Relaxed structures: Pnma PtSi(011) on I41md NbP(001)

3 cells of PtSi(011) on 10 of NbP(001), with [01-1] along [010]; the film is strained by −0.9% and −3.9% in the plane and +2.7% along its normal. The learned potential PET-MAD placed the film on the substrate, for up to three pairs of terminations. DFT then relaxed up to 6 Å on each side of the interface, with the rest of the substrate held and the rest of the film rigid, and the same atoms of each slab alone.

The interface (50 Nb, 50 P, 48 Pt and 48 Si atoms), relaxed in r2SCAN+rVV10:
196
Lattice="6.6686 0 0 0 16.6715 0 0 0 38.4" pbc="T T F"
P 1.668 1.659 6.531
P 5.002 1.659 6.531
P 1.668 4.993 6.531
P 5.002 4.993 6.531
P 1.668 8.327 6.531
P 5.002 8.327 6.531
P 1.668 11.662 6.531
P 5.002 11.662 6.531
P 1.668 14.996 6.531
P 5.002 14.996 6.531
Nb 0.003 3.326 7.414
Nb 3.338 3.326 7.414
Nb 0.003 6.66 7.414
Nb 3.338 6.66 7.414
Nb 0.003 9.994 7.414
Nb 3.338 9.994 7.414
Nb 0.003 13.329 7.414
Nb 3.338 13.329 7.414
Nb 0.003 16.663 7.414
Nb 3.338 16.663 7.414
P 0.002 1.66 9.351
P 3.336 1.66 9.351
P 0.002 4.994 9.351
P 3.336 4.994 9.351
P 0.002 8.328 9.351
P 3.336 8.328 9.351
P 0.002 11.663 9.351
P 3.336 11.663 9.351
P 0.002 14.997 9.351
P 3.336 14.997 9.351
Nb 1.668 3.328 10.316
Nb 5.003 3.328 10.316
Nb 1.668 6.662 10.316
Nb 5.003 6.662 10.316
Nb 1.668 9.997 10.316
Nb 5.003 9.997 10.316
Nb 1.668 13.331 10.316
Nb 5.003 13.331 10.316
Nb 1.668 16.665 10.316
Nb 5.003 16.665 10.316
P 0 0 12.207
P 3.334 0 12.207
P 0 3.334 12.207
P 3.334 3.334 12.207
P 0 6.669 12.207
P 3.334 6.669 12.207
P 0 10.003 12.207
P 3.334 10.003 12.207
P 0 13.337 12.207
P 3.334 13.337 12.207
Nb 1.667 1.667 13.149
Nb 5.002 1.667 13.149
Nb 1.667 5.001 13.149
Nb 5.002 5.001 13.149
Nb 1.667 8.336 13.149
Nb 5.002 8.336 13.149
Nb 1.667 11.67 13.149
Nb 5.002 11.67 13.149
Nb 1.667 15.004 13.149
Nb 5.002 15.004 13.149
P 1.667 3.327 15.048
P 5 3.328 15.042
P 1.667 13.345 15.043
P 5.001 13.346 15.049
P 1.668 0 15.057
P 5.002 0.001 15.058
P 1.666 6.678 15.051
P 4.997 6.675 15.055
P 1.663 9.997 15.056
P 5 9.995 15.052
Nb 3.345 1.671 16.01
Nb 6.656 1.671 16.007
Nb 3.339 4.995 15.988
Nb 6.66 4.992 15.981
Nb 3.332 8.334 16.022
Nb 6.666 8.338 16.022
Nb 0.005 11.678 15.988
Nb 3.326 11.68 15.982
Nb 0.011 15.002 16.011
Nb 3.322 15.002 16.008
P 1.646 4.987 17.83
P 4.981 11.687 17.831
P 1.687 1.664 17.908
P 5.02 4.923 17.898
P 1.687 11.752 17.898
P 5.021 15.011 17.909
P 4.985 1.734 17.957
P 1.652 8.345 17.961
P 4.987 8.329 17.962
P 1.651 14.943 17.959
Nb 3.328 6.624 18.693
Nb 6.664 10.051 18.694
Nb 6.657 0.029 18.798
Nb 3.324 16.649 18.799
Nb 0.067 3.311 18.855
Nb 3.265 3.375 18.915
Nb 6.667 6.637 18.888
Nb 3.333 10.036 18.887
Nb 6.601 13.301 18.916
Nb 3.401 13.364 18.854
Si 1.686 4.942 20.343
Si 5.014 11.744 20.348
Si 4.934 0.462 20.708
Si 4.77 6.002 20.71
Si 1.435 10.698 20.703
Si 1.599 16.235 20.712
Pt 2.939 1.484 21.44
Pt 6.237 4.205 21.432
Pt 2.897 12.494 21.441
Pt 6.271 15.208 21.437
Pt 2.68 6.942 21.521
Pt 6.013 9.752 21.517
Pt 0.183 1.408 21.7
Pt 3.518 15.289 21.697
Pt 3.481 4.207 21.862
Pt 6.627 6.962 21.884
Pt 3.292 9.736 21.88
Pt 0.142 12.488 21.866
Si 4.867 2.418 22.605
Si 1.463 3.223 22.641
Si 4.638 7.927 22.649
Si 1.304 8.771 22.646
Si 4.794 13.473 22.645
Si 1.53 14.279 22.602
Si 3.13 0.413 23.611
Si 6.465 16.285 23.606
Si 6.448 5.17 23.657
Si 3.081 5.927 23.669
Si 6.417 10.768 23.667
Si 3.111 11.526 23.662
Pt 1.13 1.399 24.51
Pt 4.439 9.738 24.547
Pt 4.47 15.296 24.502
Pt 4.473 4.171 24.576
Pt 1.102 6.958 24.553
Pt 1.132 12.525 24.583
Pt 5.007 1.396 24.907
Pt 4.961 6.969 24.941
Pt 1.63 9.727 24.936
Pt 1.677 15.3 24.898
Pt 1.663 4.161 24.962
Pt 4.993 12.534 24.971
Si 3.015 2.369 25.829
Si 6.343 3.173 25.847
Si 2.983 7.951 25.841
Si 6.32 8.745 25.838
Si 3.005 13.523 25.85
Si 6.353 14.327 25.825
Si 1.333 0.436 26.776
Si 4.68 5.142 26.772
Si 1.333 5.994 26.776
Si 4.68 10.699 26.772
Si 1.333 11.551 26.776
Si 4.68 16.256 26.772
Pt 6.006 1.395 27.688
Pt 2.677 4.192 27.678
Pt 6.006 6.952 27.688
Pt 2.677 9.749 27.678
Pt 6.006 12.509 27.688
Pt 2.677 15.306 27.678
Pt 3.198 1.393 28.088
Pt 6.541 4.191 28.084
Pt 3.198 6.95 28.088
Pt 6.541 9.749 28.084
Pt 3.198 12.507 28.088
Pt 6.541 15.306 28.084
Si 1.224 2.413 28.976
Si 4.557 3.173 28.97
Si 1.224 7.97 28.976
Si 4.557 8.731 28.97
Si 1.224 13.527 28.976
Si 4.557 14.288 28.97
Si 6.251 0.409 29.997
Si 2.917 5.186 29.996
Si 6.251 5.966 29.997
Si 2.917 10.743 29.996
Si 6.251 11.524 29.997
Si 2.917 16.3 29.996
Pt 4.279 1.453 30.816
Pt 0.947 4.144 30.816
Pt 4.279 7.01 30.816
Pt 0.947 9.701 30.816
Pt 4.279 12.567 30.816
Pt 0.947 15.258 30.816
Pt 1.511 1.393 31.116
Pt 4.85 4.201 31.106
Pt 1.511 6.95 31.116
Pt 4.85 9.758 31.106
Pt 1.511 12.508 31.116
Pt 4.85 15.315 31.106
Si 6.177 2.344 31.965
Si 2.847 3.251 31.96
Si 6.177 7.901 31.965
Si 2.847 8.808 31.96
Si 6.177 13.458 31.965
Si 2.847 14.365 31.96

The strained slab of Pnma PtSi(011) alone (48 Pt and 48 Si atoms), relaxed in r2SCAN+rVV10:
96
Lattice="6.6686 0 0 0 16.6715 0 0 0 25.6" pbc="T T F"
Si 4.72 0.438 7.069
Si 1.387 5.143 7.068
Si 4.72 5.995 7.069
Si 1.387 10.7 7.068
Si 4.72 11.552 7.069
Si 1.387 16.257 7.068
Pt 6.063 4.189 8.049
Pt 6.063 9.746 8.049
Pt 6.063 15.303 8.049
Pt 2.728 1.392 8.052
Pt 2.728 6.949 8.052
Pt 2.728 12.507 8.052
Pt 6.653 1.357 8.273
Pt 3.319 4.223 8.272
Pt 6.653 6.914 8.273
Pt 3.319 9.781 8.272
Pt 6.653 12.471 8.273
Pt 3.319 15.338 8.272
Si 4.68 2.396 9.075
Si 1.345 3.185 9.073
Si 4.68 7.953 9.075
Si 1.345 8.742 9.073
Si 4.68 13.51 9.075
Si 1.345 14.3 9.073
Si 3.053 0.354 10.141
Si 6.388 5.226 10.138
Si 3.053 5.911 10.141
Si 6.388 10.784 10.138
Si 3.053 11.468 10.141
Si 6.388 16.341 10.138
Pt 1.092 1.405 11.059
Pt 4.43 4.171 11.052
Pt 1.092 6.962 11.059
Pt 4.43 9.728 11.052
Pt 1.092 12.52 11.059
Pt 4.43 15.285 11.052
Pt 4.95 1.405 11.406
Pt 1.619 4.171 11.398
Pt 4.95 6.962 11.406
Pt 1.619 9.728 11.398
Pt 4.95 12.52 11.406
Pt 1.619 15.285 11.398
Si 2.972 2.394 12.317
Si 6.309 3.183 12.314
Si 2.972 7.951 12.317
Si 6.309 8.74 12.314
Si 2.972 13.508 12.317
Si 6.309 14.297 12.314
Si 1.304 0.433 13.261
Si 4.651 5.139 13.258
Si 1.304 5.991 13.261
Si 4.651 10.696 13.258
Si 1.304 11.548 13.261
Si 4.651 16.253 13.258
Pt 5.976 1.392 14.173
Pt 2.647 4.189 14.163
Pt 5.976 6.949 14.173
Pt 2.647 9.746 14.163
Pt 5.976 12.506 14.173
Pt 2.647 15.303 14.163
Pt 3.168 1.39 14.574
Pt 6.512 4.189 14.569
Pt 3.168 6.947 14.574
Pt 6.512 9.746 14.569
Pt 3.168 12.504 14.574
Pt 6.512 15.303 14.569
Si 1.194 2.41 15.461
Si 4.528 3.171 15.455
Si 1.194 7.967 15.461
Si 4.528 8.728 15.455
Si 1.194 13.524 15.461
Si 4.528 14.285 15.455
Si 6.222 0.406 16.483
Si 2.888 5.183 16.481
Si 6.222 5.963 16.483
Si 2.888 10.74 16.481
Si 6.222 11.521 16.483
Si 2.888 16.298 16.481
Pt 4.25 1.45 17.302
Pt 0.917 4.141 17.301
Pt 4.25 7.007 17.302
Pt 0.917 9.698 17.301
Pt 4.25 12.564 17.302
Pt 0.917 15.255 17.301
Pt 1.482 1.39 17.601
Pt 4.82 4.198 17.591
Pt 1.482 6.947 17.601
Pt 4.82 9.755 17.591
Pt 1.482 12.505 17.601
Pt 4.82 15.312 17.591
Si 2.818 3.248 18.445
Si 2.818 8.805 18.445
Si 2.818 14.362 18.445
Si 6.148 2.341 18.451
Si 6.148 7.898 18.451
Si 6.148 13.455 18.451
